Relaxed structures: P-3m1 SrMg2Sb2(0001) on F-43m GaAs(100)

5 cells of SrMg2Sb2(0001) on 6 of GaAs(100), with [1-100] along [01-1]; the film is strained by +1.7% and −2.1% in the plane and +0.2% along its normal. The learned potential PET-MAD placed the film on the substrate, for up to three pairs of terminations. DFT then relaxed up to 6 Å on each side of the interface, with the rest of the substrate held and the rest of the film rigid, and the same atoms of each slab alone.

The interface (48 As, 48 Ga, 30 Mg, 30 Sb and 15 Sr atoms), relaxed in r2SCAN+rVV10:
171
Lattice="0 7.9899 0 -11.9848 -3.9949 0 0 0 57.6" pbc="T T F"
Ga -7.989 -0.001 7.014
Ga -3.994 3.994 7.014
Ga 0.001 7.989 7.014
As -7.993 -2.287 7.108
As -3.998 1.708 7.108
As -7.996 2.286 7.109
As -0.006 2.286 7.109
As -0.003 5.703 7.108
As -4.001 6.281 7.109
Ga -9.991 -2 8.616
Ga -5.997 -1.999 8.615
Ga -9.992 1.996 8.615
Ga -5.996 1.995 8.616
Ga -2.002 1.996 8.615
Ga -2.001 5.99 8.616
As -9.986 -0.004 10.063
As -5.995 -0.003 10.064
As -1.996 -0.004 10.063
As -9.99 3.992 10.064
As -5.991 3.991 10.063
As -2 3.992 10.064
Ga -7.99 0 11.471
Ga -3.995 0 11.471
Ga 0 0 11.471
Ga -7.99 3.995 11.471
Ga -3.995 3.995 11.471
Ga 0 3.995 11.471
As -7.99 -1.998 12.884
As -7.99 1.998 12.884
As -3.995 1.998 12.884
As 0 1.998 12.884
As -3.995 5.992 12.884
As 0 5.992 12.884
Ga -9.987 -1.998 14.296
Ga -5.992 -1.997 14.296
Ga -9.987 1.997 14.296
Ga -5.992 1.998 14.296
Ga -1.997 1.998 14.296
Ga -1.997 5.992 14.296
As -9.987 0 15.709
As -5.992 0 15.709
As -1.997 0 15.709
As -9.987 3.995 15.709
As -5.992 3.995 15.709
As -1.997 3.995 15.709
Ga -7.99 0 17.121
Ga -3.995 0 17.121
Ga 0 0 17.121
Ga -7.99 3.995 17.121
Ga -3.995 3.995 17.121
Ga 0 3.995 17.121
As -7.99 -1.998 18.533
As -7.99 1.998 18.533
As -3.995 1.998 18.533
As 0 1.998 18.533
As -3.995 5.992 18.533
As 0 5.992 18.533
Ga -9.987 -1.998 19.946
Ga -5.992 -1.997 19.946
Ga -9.987 1.997 19.946
Ga -5.992 1.998 19.946
Ga -1.997 1.998 19.946
Ga -1.997 5.992 19.946
As -9.987 0 21.358
As -5.992 0 21.358
As -1.997 0 21.358
As -9.987 3.995 21.358
As -5.992 3.995 21.358
As -1.997 3.995 21.358
Ga -7.993 0.021 22.765
Ga -4.003 -0.033 22.777
Ga -0.002 0.002 22.768
Ga -7.978 3.962 22.772
Ga -3.995 4.019 22.771
Ga 0 4.052 22.769
As -8.018 -2.001 24.128
As -3.968 1.996 24.131
As -0.01 2.033 24.112
As -11.983 2.035 24.236
As -7.945 1.981 24.227
As -4.035 5.979 24.246
Ga -10.016 -2.008 25.51
Ga -1.983 1.992 25.531
Ga -5.883 1.86 25.604
Ga -9.949 2.1 25.646
Ga -6.108 5.901 25.615
Ga -2.02 6.09 25.663
As -9.789 -0.01 26.931
As -2.19 3.987 26.976
As -5.957 -0.113 27.13
As -1.841 0.115 27.062
As -6.067 3.879 27.07
As -10.138 4.112 27.053
Ga -11.962 -0.409 27.823
Ga -3.812 0.196 28.466
Ga -8.177 4.258 28.47
Mg -6.964 1.62 28.744
Mg -4.806 5.29 28.79
Mg -11.972 3.625 28.906
Mg -9.37 -0.481 29.451
Mg -2.375 3.496 29.545
Sb -11.884 -1.741 30.227
Sb -9.378 2.253 30.234
Sb -7.167 -1.997 30.285
Sb -4.634 2.037 30.3
Sb -2.481 6.256 30.252
Sr -11.895 0.947 32.23
Sr -7.099 0.818 32.34
Sr -2.327 0.825 32.336
Sr -9.486 4.817 32.322
Sr -4.737 4.817 32.372
Sb -9.509 -0.473 34.333
Sb -4.715 -0.473 34.333
Sb -11.906 3.522 34.333
Sb -7.112 3.522 34.333
Sb -2.318 3.522 34.333
Mg -11.905 -1.776 35.233
Mg -7.112 -1.776 35.233
Mg -9.508 2.219 35.233
Mg -4.715 2.219 35.233
Mg -2.318 6.214 35.233
Mg -9.508 -0.495 37.233
Mg -4.715 -0.495 37.233
Mg -11.905 3.5 37.233
Mg -7.111 3.5 37.233
Mg -2.317 3.5 37.233
Sb -11.905 -1.798 38.134
Sb -7.112 -1.798 38.134
Sb -9.508 2.197 38.134
Sb -4.715 2.197 38.134
Sb -2.317 6.191 38.134
Sr -9.508 -3.133 40.155
Sr -11.905 0.862 40.155
Sr -7.111 0.862 40.155
Sr -2.317 0.862 40.155
Sr -4.714 4.857 40.155
Sb -9.509 -0.473 42.176
Sb -4.715 -0.473 42.176
Sb -11.906 3.522 42.176
Sb -7.112 3.522 42.176
Sb -2.318 3.522 42.176
Mg -11.905 -1.776 43.077
Mg -7.112 -1.776 43.077
Mg -9.508 2.219 43.077
Mg -4.715 2.219 43.077
Mg -2.318 6.214 43.077
Mg -9.508 -0.495 45.077
Mg -4.715 -0.495 45.077
Mg -11.905 3.5 45.077
Mg -7.111 3.5 45.077
Mg -2.317 3.5 45.077
Sb -11.905 -1.798 45.978
Sb -7.112 -1.798 45.978
Sb -9.508 2.197 45.978
Sb -4.715 2.197 45.978
Sb -2.317 6.191 45.978
Sr -9.506 -3.114 47.973
Sr -11.902 0.881 47.973
Sr -7.109 0.881 47.973
Sr -2.315 0.881 47.973
Sr -4.712 4.876 47.973
Sb -9.511 -0.456 50.086
Sb -4.717 -0.456 50.086
Sb -11.908 3.539 50.086
Sb -7.114 3.539 50.086
Sb -2.32 3.539 50.086
Mg -11.909 -1.754 50.648
Mg -7.116 -1.754 50.648
Mg -9.512 2.241 50.648
Mg -4.719 2.241 50.648
Mg -2.322 6.236 50.648

The strained slab of P-3m1 SrMg2Sb2(0001) alone (30 Mg, 30 Sb and 15 Sr atoms), relaxed in r2SCAN+rVV10:
75
Lattice="0 7.9899 0 -11.9848 -3.9949 0 0 0 34.56" pbc="T T F"
Mg -9.511 -0.504 6.788
Mg -4.718 -0.504 6.788
Mg -11.907 3.49 6.787
Mg -7.114 3.491 6.788
Mg -2.32 3.491 6.787
Sb -11.906 -1.806 7.348
Sb -7.112 -1.805 7.349
Sb -9.509 2.19 7.349
Sb -4.716 2.19 7.349
Sb -2.319 6.185 7.349
Sr -9.508 -3.148 9.461
Sr -11.905 0.847 9.46
Sr -7.111 0.847 9.462
Sr -2.317 0.847 9.459
Sr -4.715 4.841 9.46
Sb -9.508 -0.465 11.457
Sb -4.714 -0.465 11.457
Sb -11.905 3.53 11.457
Sb -7.111 3.53 11.457
Sb -2.317 3.53 11.457
Mg -11.904 -1.768 12.357
Mg -7.111 -1.768 12.357
Mg -9.507 2.227 12.357
Mg -4.713 2.227 12.357
Mg -2.317 6.222 12.357
Mg -9.507 -0.487 14.358
Mg -4.713 -0.487 14.358
Mg -11.904 3.508 14.358
Mg -7.11 3.508 14.358
Mg -2.317 3.508 14.358
Sb -11.904 -1.79 15.258
Sb -7.111 -1.79 15.258
Sb -9.507 2.205 15.258
Sb -4.713 2.205 15.258
Sb -2.317 6.2 15.258
Sr -9.507 -3.125 17.28
Sr -11.904 0.87 17.28
Sr -7.11 0.87 17.28
Sr -2.317 0.87 17.28
Sr -4.713 4.865 17.28
Sb -9.508 -0.465 19.301
Sb -4.714 -0.465 19.301
Sb -11.905 3.53 19.301
Sb -7.111 3.53 19.301
Sb -2.317 3.53 19.301
Mg -11.904 -1.768 20.201
Mg -7.111 -1.768 20.201
Mg -9.507 2.227 20.201
Mg -4.713 2.227 20.201
Mg -2.317 6.222 20.201
Mg -9.507 -0.487 22.202
Mg -4.713 -0.487 22.202
Mg -11.904 3.508 22.202
Mg -7.11 3.508 22.202
Mg -2.317 3.508 22.202
Sb -11.904 -1.79 23.102
Sb -7.111 -1.79 23.102
Sb -9.507 2.205 23.102
Sb -4.713 2.205 23.102
Sb -2.317 6.2 23.102
Sr -9.505 -3.106 25.098
Sr -11.901 0.889 25.098
Sr -7.108 0.889 25.098
Sr -2.314 0.889 25.098
Sr -4.711 4.884 25.098
Sb -9.51 -0.447 27.211
Sb -4.716 -0.447 27.211
Sb -11.907 3.548 27.211
Sb -7.113 3.547 27.211
Sb -2.319 3.548 27.211
Mg -11.908 -1.746 27.773
Mg -7.115 -1.746 27.773
Mg -9.511 2.249 27.773
Mg -4.718 2.249 27.773
Mg -2.321 6.244 27.773

The interface (48 As, 48 Ga, 30 Mg, 30 Sb and 15 Sr atoms), relaxed in r2SCAN+rVV10:
171
Lattice="0 7.9899 0 -11.9848 -3.9949 0 0 0 60.48" pbc="T T F"
As -7.987 -2.018 7.527
As -11.982 1.977 7.527
As -3.993 1.977 7.527
Ga -9.488 -2.001 9.312
Ga -6.496 -2.001 9.319
Ga -10.491 1.994 9.319
Ga -5.493 1.994 9.312
Ga -2.501 1.994 9.319
Ga -1.498 5.989 9.312
As -9.986 -0.004 10.64
As -5.993 -0.001 10.638
As -1.997 -0.004 10.64
As -9.988 3.994 10.638
As -5.992 3.991 10.64
As -1.998 3.994 10.638
Ga -7.99 0.022 12.072
Ga -3.996 -0.021 12.071
Ga 0 0.022 12.072
Ga -7.991 3.974 12.071
Ga -3.995 4.017 12.072
Ga -0.001 3.974 12.071
As -7.99 -1.998 13.486
As -7.99 1.998 13.486
As -3.995 1.998 13.486
As 0 1.998 13.486
As -3.995 5.992 13.486
As 0 5.992 13.486
Ga -9.987 -1.998 14.899
Ga -5.992 -1.997 14.899
Ga -9.987 1.997 14.899
Ga -5.992 1.998 14.899
Ga -1.997 1.998 14.899
Ga -1.997 5.992 14.899
As -9.987 0 16.311
As -5.992 0 16.311
As -1.997 0 16.311
As -9.987 3.995 16.311
As -5.992 3.995 16.311
As -1.997 3.995 16.311
Ga -7.99 0 17.724
Ga -3.995 0 17.724
Ga 0 0 17.724
Ga -7.99 3.995 17.724
Ga -3.995 3.995 17.724
Ga 0 3.995 17.724
As -7.99 -1.998 19.136
As -7.99 1.998 19.136
As -3.995 1.998 19.136
As 0 1.998 19.136
As -3.995 5.992 19.136
As 0 5.992 19.136
Ga -9.987 -1.998 20.548
Ga -5.992 -1.997 20.548
Ga -9.987 1.997 20.548
Ga -5.992 1.998 20.548
Ga -1.997 1.998 20.548
Ga -1.997 5.992 20.548
As -9.987 0 21.961
As -5.992 0 21.961
As -1.997 0 21.961
As -9.987 3.995 21.961
As -5.992 3.995 21.961
As -1.997 3.995 21.961
Ga -7.99 0 23.373
Ga -3.995 0 23.373
Ga 0 0 23.373
Ga -7.99 3.995 23.373
Ga -3.995 3.995 23.373
Ga 0 3.995 23.373
As -8.004 -1.993 24.796
As -7.96 1.99 24.791
As -3.983 2.001 24.795
As -0.001 2.012 24.773
As -4.027 5.985 24.792
As -0.001 5.99 24.765
Ga -10.015 -1.921 26.203
Ga -9.976 2.009 26.165
Ga -5.968 1.955 26.237
Ga -1.972 2.073 26.203
Ga -6.019 5.949 26.238
Ga -2.011 6.005 26.166
As -1.887 0.04 27.56
As -10.104 4.034 27.559
As -6.033 -0.049 27.688
As -9.933 0.066 27.656
As -5.956 3.945 27.689
As -2.055 4.061 27.656
Ga -3.877 -0.415 28.782
Ga -8.114 3.581 28.781
Ga -0.003 4.096 29.003
Ga -0.002 7.624 29.111
Ga -8.042 -0.344 29.247
Ga -3.946 3.646 29.246
As -11.98 -2.063 30.303
As -7.872 1.906 30.465
As -4.119 5.896 30.464
Mg -6.08 -0.635 31.416
Mg -5.911 3.365 31.416
Mg -9.493 -1.506 31.531
Mg -2.495 2.486 31.533
Mg -0.004 6.586 31.619
Sb -9.579 1.314 32.419
Sb -2.412 5.306 32.42
Sb -4.705 1.342 32.885
Sb -0.006 1.349 32.894
Sb -7.289 5.336 32.888
Sr -2.462 0.007 34.718
Sr -7.187 0.097 34.747
Sr -9.534 4.003 34.719
Sr -4.807 4.091 34.747
Sr -0.005 4.077 34.725
Sb -9.593 -1.243 36.742
Sb -4.799 -1.243 36.742
Sb -7.196 2.752 36.742
Sb -2.402 2.752 36.742
Sb -0.005 6.747 36.742
Mg -9.593 1.449 37.642
Mg -4.799 1.449 37.642
Mg -0.005 1.449 37.642
Mg -7.196 5.444 37.642
Mg -2.402 5.444 37.642
Mg -9.593 -1.265 39.643
Mg -4.799 -1.265 39.643
Mg -7.196 2.73 39.643
Mg -2.402 2.73 39.643
Mg -0.005 6.725 39.643
Sb -9.593 1.427 40.543
Sb -4.799 1.427 40.543
Sb -0.005 1.427 40.543
Sb -7.196 5.422 40.543
Sb -2.402 5.422 40.543
Sr -7.196 0.092 42.565
Sr -2.402 0.092 42.565
Sr -9.592 4.087 42.565
Sr -4.799 4.087 42.565
Sr -0.005 4.087 42.565
Sb -9.593 -1.243 44.586
Sb -4.799 -1.243 44.586
Sb -7.196 2.752 44.586
Sb -2.402 2.752 44.586
Sb -0.005 6.747 44.586
Mg -9.593 1.449 45.486
Mg -4.799 1.449 45.486
Mg -0.005 1.449 45.486
Mg -7.196 5.444 45.486
Mg -2.402 5.444 45.486
Mg -9.593 -1.265 47.487
Mg -4.799 -1.265 47.487
Mg -7.196 2.73 47.487
Mg -2.402 2.73 47.487
Mg -0.005 6.725 47.487
Sb -9.593 1.427 48.387
Sb -4.799 1.427 48.387
Sb -0.005 1.427 48.387
Sb -7.196 5.422 48.387
Sb -2.402 5.422 48.387
Sr -7.193 0.112 50.383
Sr -2.399 0.112 50.383
Sr -9.59 4.106 50.383
Sr -4.796 4.106 50.383
Sr -0.002 4.106 50.383
Sb -9.595 -1.225 52.496
Sb -4.801 -1.225 52.496
Sb -7.198 2.77 52.496
Sb -2.404 2.77 52.496
Sb -0.007 6.765 52.496
Mg -9.597 1.471 53.058
Mg -4.803 1.471 53.058
Mg -0.009 1.471 53.058
Mg -7.2 5.466 53.058
Mg -2.406 5.466 53.058
